Relaxed structures: Fm-3m Li3Sb(110) on Fm-3m Mg2Ge(110)

1 cell of Li3Sb(110) on 1 of Mg2Ge(110), with [1-10] along [1-10]; the film is strained by −2.8% and −2.8% in the plane and +0.3% along its normal. The learned potential PET-MAD placed the film on the substrate, for up to three pairs of terminations. DFT then relaxed up to 6 Å on each side of the interface, with the rest of the substrate held and the rest of the film rigid, and the same atoms of each slab alone.

The interface (10 Ge, 30 Li, 20 Mg and 10 Sb atoms), relaxed in r2SCAN+rVV10:
70
Lattice="4.4848 0 0 0 6.3425 0 0 0 57.6" pbc="T T F"
Ge 2.243 3.172 7.16
Mg 0.001 1.714 7.253
Mg 0.001 4.628 7.256
Ge 0 0 9.376
Mg 2.243 1.612 9.407
Mg 2.244 4.731 9.406
Mg 0 1.586 11.674
Ge 2.242 3.171 11.674
Mg 0 4.757 11.674
Ge 0 0 13.916
Mg 2.242 1.586 13.916
Mg 2.242 4.757 13.916
Mg 0 1.586 16.159
Ge 2.242 3.171 16.159
Mg 0 4.757 16.159
Ge 0 0 18.401
Mg 2.242 1.586 18.401
Mg 2.242 4.757 18.401
Mg 0 1.586 20.643
Ge 2.242 3.171 20.643
Mg 0 4.757 20.643
Ge 4.482 0 22.88
Mg 2.239 1.581 22.877
Mg 2.24 4.761 22.877
Mg 4.479 1.576 25.132
Ge 2.236 3.171 25.109
Mg 4.479 4.767 25.131
Mg 2.235 1.58 27.304
Mg 2.235 4.761 27.304
Ge 4.477 -0.001 27.402
Li 4.472 1.609 29.503
Li 4.472 4.731 29.504
Sb 2.23 3.17 29.75
Li 2.228 6.34 29.839
Li 4.47 3.166 31.869
Sb 4.468 6.341 31.947
Li 2.226 1.587 32.038
Li 2.226 4.751 32.038
Li 4.463 1.583 34.303
Sb 2.22 3.169 34.303
Li 4.463 4.755 34.303
Li 2.22 6.34 34.303
Li 2.22 1.583 36.618
Li 4.463 3.169 36.618
Li 2.22 4.755 36.618
Sb 4.463 6.34 36.618
Li 4.463 1.583 38.933
Sb 2.22 3.169 38.933
Li 4.463 4.755 38.933
Li 2.22 6.34 38.933
Li 2.22 1.583 41.248
Li 4.463 3.169 41.248
Li 2.22 4.755 41.248
Sb 4.463 6.34 41.248
Li 4.463 1.583 43.563
Sb 2.22 3.169 43.563
Li 4.463 4.755 43.563
Li 2.22 6.34 43.563
Li 2.22 1.583 45.878
Li 4.463 3.169 45.878
Li 2.22 4.755 45.878
Sb 4.463 6.34 45.878
Li 4.466 1.529 48.147
Li 4.465 4.811 48.148
Li 2.222 6.339 48.184
Sb 2.222 3.171 48.254
Li 4.469 3.167 50.185
Sb 4.466 0.001 50.466
Li 2.225 1.397 50.522
Li 2.226 4.942 50.517

The strained slab of Fm-3m Li3Sb(110) alone (30 Li and 10 Sb atoms), relaxed in r2SCAN+rVV10:
40
Lattice="4.4848 0 0 0 6.3425 0 0 0 34.56" pbc="T T F"
Li 4.462 1.767 6.839
Li 4.461 4.571 6.831
Sb 2.218 3.172 6.922
Li 2.22 6.335 7.22
Sb 4.459 6.341 9.127
Li 2.217 1.641 9.246
Li 4.462 3.169 9.161
Li 2.218 4.697 9.249
Li 4.453 1.583 11.509
Sb 2.21 3.168 11.509
Li 4.453 4.754 11.509
Li 2.21 6.34 11.509
Li 2.21 1.583 13.825
Li 4.453 3.168 13.825
Li 2.21 4.754 13.825
Sb 4.453 6.34 13.825
Li 4.453 1.583 16.14
Sb 2.21 3.168 16.14
Li 4.453 4.754 16.14
Li 2.21 6.34 16.14
Li 2.21 1.583 18.455
Li 4.453 3.168 18.455
Li 2.21 4.754 18.455
Sb 4.453 6.34 18.455
Li 4.453 1.583 20.77
Sb 2.21 3.168 20.77
Li 4.453 4.754 20.77
Li 2.21 6.34 20.77
Li 2.21 1.583 23.085
Li 4.453 3.168 23.085
Li 2.21 4.754 23.085
Sb 4.453 6.34 23.085
Li 4.456 1.528 25.354
Li 4.455 4.81 25.355
Li 2.212 6.339 25.39
Sb 2.212 3.17 25.461
Li 4.459 3.166 27.392
Sb 4.456 0.001 27.672
Li 2.216 1.397 27.729
Li 2.216 4.941 27.724
